Relaxed structures: Im-3m Na(110) on I4/mmm Ba2ZrS4(001)

6 cells of Na(110) on 3 of Ba2ZrS4(001), with [1-1-1] along [1-10]; the film is strained by +2.6% and −3.2% in the plane and +0.2% along its normal. The learned potential PET-MAD placed the film on the substrate, for up to three pairs of terminations. DFT then relaxed up to 6 Å on each side of the interface, with the rest of the substrate held and the rest of the film rigid, and the same atoms of each slab alone.

The interface (Ba18Na24S36Zr9), relaxed in r2SCAN+rVV10:
87
Lattice="4.9585 4.9585 0 -9.917 4.9585 0 0 0 46.08" pbc="T T F"
S -4.964 4.953 7.01
S -0.006 4.953 7.01
S 4.952 4.953 7.01
Ba -2.472 2.478 7.444
Ba -7.431 7.436 7.444
Ba -2.472 7.436 7.444
Zr -9.914 4.956 9.548
Zr -4.955 4.956 9.548
Zr 0.003 4.956 9.548
S -4.952 2.476 9.584
S 0.006 2.477 9.584
S -7.437 4.956 9.583
S -2.478 4.956 9.583
S 2.48 4.956 9.583
S -4.952 7.435 9.584
Ba -2.479 2.479 11.819
Ba 2.479 2.479 11.819
Ba -2.479 7.438 11.819
S 0 0 12.162
S -4.958 4.958 12.162
S 0 4.958 12.162
S -2.479 2.479 14.886
S 2.479 2.479 14.886
S -2.479 7.438 14.886
Ba 0 0 15.228
Ba -4.958 4.958 15.228
Ba 0 4.958 15.228
S -4.958 2.479 17.465
Zr -2.479 2.479 17.465
S 0 2.479 17.465
Zr 2.479 2.479 17.465
S -7.438 4.958 17.465
S -2.479 4.958 17.465
S 2.479 4.958 17.465
S -4.958 7.438 17.465
Zr -2.479 7.438 17.465
Ba 0 0 19.701
Ba -4.958 4.958 19.701
Ba 0 4.958 19.701
S -2.479 2.479 20.044
S 2.479 2.479 20.044
S -2.479 7.438 20.044
S 0 0 22.767
S -4.958 4.958 22.767
S 0 4.958 22.767
Ba -2.479 2.479 23.11
Ba 2.479 2.479 23.11
Ba -2.479 7.438 23.11
S -7.436 4.96 25.35
Zr -4.966 4.965 25.271
Zr -0.003 4.962 25.297
S -4.962 7.438 25.332
Zr -4.951 9.912 25.28
S -4.958 2.489 25.391
S -0.001 2.476 25.413
S -2.488 4.948 25.366
S 2.485 4.97 25.396
Ba -2.488 2.492 27.342
Ba -7.419 7.445 27.31
Ba -2.499 7.42 27.298
S -0.043 5.001 28.02
S -5.03 5.071 28.107
S -4.837 9.786 28.084
Na -4.939 7.539 30.099
Na -7.326 4.983 30.156
Na -0.34 6.71 30.298
Na -1.261 0.652 30.423
Na 0.605 3.616 30.387
Na -3.315 4.623 30.365
Na -2.757 7.213 33.023
Na 3.001 3.027 33.072
Na 1.44 6.374 33.201
Na -1.178 3.899 33.257
Na -5.288 4.717 33.257
Na -9.309 5.53 33.283
Na -1.525 0.987 36.162
Na 0.954 3.466 36.162
Na -3.178 4.292 36.162
Na -7.31 5.119 36.162
Na -0.699 6.772 36.162
Na -4.831 7.598 36.162
Na 0.541 0.578 39.123
Na 3.02 3.057 39.123
Na -1.112 3.883 39.123
Na -5.244 4.71 39.123
Na 1.368 6.362 39.123
Na -2.764 7.189 39.123

The strained slab of Im-3m Na(110) alone (Na24), relaxed in r2SCAN+rVV10:
24
Lattice="4.9585 4.9585 0 -9.917 4.9585 0 0 0 22.4" pbc="T T F"
Na -1.524 0.969 6.798
Na 0.944 3.467 6.811
Na -3.184 4.273 6.799
Na -7.317 5.118 6.801
Na -0.72 6.764 6.807
Na -4.822 7.58 6.82
Na 0.518 0.553 9.702
Na 3.002 3.036 9.706
Na -1.128 3.864 9.703
Na -5.241 4.71 9.693
Na 1.346 6.348 9.697
Na -2.761 7.188 9.716
Na -1.53 0.986 12.642
Na 0.949 3.465 12.642
Na -3.183 4.292 12.642
Na -7.315 5.118 12.642
Na -0.704 6.771 12.642
Na -4.836 7.597 12.642
Na 0.536 0.577 15.602
Na 3.016 3.056 15.602
Na -1.117 3.882 15.602
Na -5.249 4.709 15.602
Na 1.363 6.362 15.602
Na -2.769 7.188 15.602
